Relaxed surfaces of Zn3WN4 (Pmn21)

Miller indices refer to the conventional cell with roughly a = 6.5 Å, b = 5.6 Å, c = 5.3 Å. A slab's termination, or an adsorbate's site, needn't be the most stable one. Unless it was free, the lattice is the bulk crystal's, which may come from another functional.

A (010) slab (16 N, 4 W and 12 Zn atoms), relaxed in r2SCAN+rVV10:
32
Lattice="5.2938 0 0 0 6.4949 0 0 0 24.0914" pbc="T T F"
N 4.659 1.714 7.418
N 4.659 4.781 7.418
Zn 2.779 1.632 7.677
Zn 2.779 4.863 7.677
Zn 5.291 0 8.155
N 1.876 3.247 8.246
W 5.286 3.247 8.221
N 1.994 0 8.421
N 4.67 3.247 10.026
W 2.608 0 10.225
N 4.451 0 10.192
Zn 2.661 3.247 10.235
N 2.005 1.543 11.093
Zn 5.263 1.642 11.062
Zn 5.263 4.853 11.062
N 2.005 4.952 11.093
Zn 2.616 1.606 13.03
N 4.652 1.704 12.998
N 4.652 4.791 12.998
Zn 2.616 4.889 13.03
Zn 0.014 0 13.857
N 1.804 3.247 13.899
W 5.255 3.247 13.867
N 2.023 0 14.066
N 4.641 3.247 15.67
N 4.523 0 15.845
W 2.639 0 15.87
Zn 2.644 3.247 15.937
Zn 0.132 1.615 16.414
Zn 0.132 4.88 16.414
N 2.012 1.533 16.674
N 2.012 4.962 16.674

A (110) slab (24 N, 6 W and 18 Zn atoms), relaxed in r2SCAN+rVV10:
48
Lattice="5.2938 0 0 0 8.5868 0 0 0 26.7884" pbc="T T F"
N 1.995 8.066 7.448
Zn 0.112 7.839 7.647
N 4.646 6.065 7.849
Zn 2.753 6.355 7.946
N 1.993 2.35 8.509
N 4.52 0.632 8.736
W 2.63 0.65 8.736
Zn 0.098 2.357 8.752
N 1.847 5.487 9.463
W 5.277 5.468 9.477
Zn 2.63 3.66 9.845
N 4.633 3.741 9.869
N 2.034 0.028 10.439
Zn 0.008 8.543 10.575
N 4.673 6.64 10.818
Zn 2.64 6.762 10.93
N 2.012 3.149 11.734
Zn 5.276 3.062 11.681
Zn 2.629 1.224 11.93
N 4.66 1.168 12.045
N 2.022 6.044 12.713
Zn 5.287 6.124 12.675
W 2.629 4.303 13.064
N 4.488 4.304 13.086
N 1.841 0.588 13.702
W 5.276 0.589 13.725
Zn 2.64 7.355 14.114
N 4.669 7.435 14.075
N 2.013 3.724 14.744
Zn 5.276 3.668 14.859
N 4.659 1.743 15.055
Zn 2.629 1.83 15.107
Zn 5.286 6.716 15.859
N 2.026 6.839 15.97
Zn 2.655 4.935 16.213
N 4.681 4.864 16.349
N 1.986 1.151 16.919
Zn 5.277 1.232 16.943
W 2.63 8.011 17.312
N 4.494 7.991 17.326
Zn 2.745 2.535 18.036
W 5.277 4.242 18.052
N 1.873 4.259 18.052
N 4.639 2.542 18.279
Zn 0.106 7.124 18.842
N 2 7.414 18.94
Zn 2.759 5.64 19.142
N 4.642 5.412 19.34

A (120) slab (32 N, 8 W and 24 Zn atoms), relaxed in r2SCAN+rVV10:
64
Lattice="5.2938 0 0 0 14.1522 0 0 0 25.9077" pbc="T T F"
N 4.627 3.624 7.431
Zn 2.747 3.894 7.612
N 1.977 5.669 7.68
Zn 0.094 5.367 7.79
N 4.648 0.814 8.678
W 5.273 2.539 8.785
N 1.862 2.578 8.778
Zn 2.764 0.878 8.941
N 4.512 6.382 9.24
W 2.621 6.397 9.254
N 1.986 8.087 9.55
Zn 0.088 8.028 9.764
N 4.668 11.859 10.059
Zn 5.293 13.733 10.07
Zn 2.776 12.028 10.253
N 1.999 13.823 10.286
N 4.678 3.28 10.439
Zn 2.654 3.392 10.611
N 2.03 5.288 10.696
Zn 0.001 5.162 10.768
Zn 2.634 8.93 11.218
N 4.635 9.029 11.244
N 1.856 10.793 11.426
W 5.281 10.798 11.421
W 2.613 0.391 11.941
N 4.458 0.37 11.923
Zn 5.267 2.23 12.047
N 2.016 2.157 12.102
Zn 2.61 5.981 12.484
N 4.655 5.887 12.551
Zn 5.284 7.819 12.726
N 2.015 7.879 12.852
N 4.662 11.483 13.055
Zn 2.638 11.543 13.182
Zn 5.256 13.381 13.424
N 2.008 13.476 13.357
N 4.663 3.053 13.806
Zn 2.62 2.98 13.861
N 1.811 4.84 13.985
W 5.26 4.819 13.966
W 2.634 8.564 14.487
N 4.503 8.569 14.481
N 1.988 10.333 14.664
Zn 5.281 10.432 14.689
Zn 2.648 0.048 15.14
N 4.677 14.074 15.212
Zn 0.007 1.818 15.297
N 2.031 1.93 15.468
N 4.646 5.539 15.622
Zn 0.129 7.334 15.655
Zn 2.646 5.629 15.838
N 2.021 7.503 15.849
Zn 2.735 11.334 16.143
N 4.633 11.276 16.357
N 1.865 12.98 16.667
W 5.268 12.966 16.654
Zn 0.117 4.332 16.967
N 4.509 2.632 17.129
W 2.626 2.671 17.122
N 2.001 4.396 17.229
Zn 2.741 13.995 18.118
N 4.624 13.694 18.228
Zn 0.1 1.315 18.296
N 1.98 1.586 18.477
